Relaxed crystal structures

Cs5GdS4 (I-4), relaxed in PBE:
{"group": "I-4", "cell": {"a": 10.813, "c": 7.796}, "sites": [["Gd", "2a", 0, 0, 0], ["Cs", "2c", 0, 0.5, 0.25], ["Cs", "8g", 0.2173, 0.8714, 0.3609], ["S", "8g", 0.0758, 0.1829, 0.1981]]}

Cs5GdS4 (C2/c), relaxed in PBE:
{"group": "C2/c", "cell": {"a": 15.388, "b": 8.8, "c": 15.985, "beta": 121.28}, "sites": [["Gd", "4e", 0, 0.2409, 0.25], ["Cs", "4e", 0, 0.7403, 0.25], ["Cs", "8f", 0.1517, 0.4059, 0.5318], ["Cs", "8f", 0.1548, 0.072, 0.1279], ["S", "8f", 0.0989, 0.0567, 0.4015], ["S", "8f", 0.1095, 0.4196, 0.2065]]}

Cs5GdS4 (P42/nmc), relaxed in PBE:
{"group": "P4_2/nmc", "origin": 2, "cell": {"a": 10.032, "c": 8.848}, "sites": [["Cs", "2a", 0.75, 0.25, 0.75], ["Cs", "8g", 0.25, 0.0593, 0.5366], ["Gd", "2b", 0.75, 0.25, 0.25], ["S", "8g", 0.25, 0.5405, 0.9301]]}

GdSI (Pmmn), relaxed in PBE:
{"group": "Pmmn", "origin": 1, "cell": {"a": 5.387, "b": 4.267, "c": 10.414}, "sites": [["Gd", "2b", 0, 0.5, 0.1123], ["S", "2a", 0, 0, 0.9425], ["I", "2a", 0, 0, 0.3268]]}
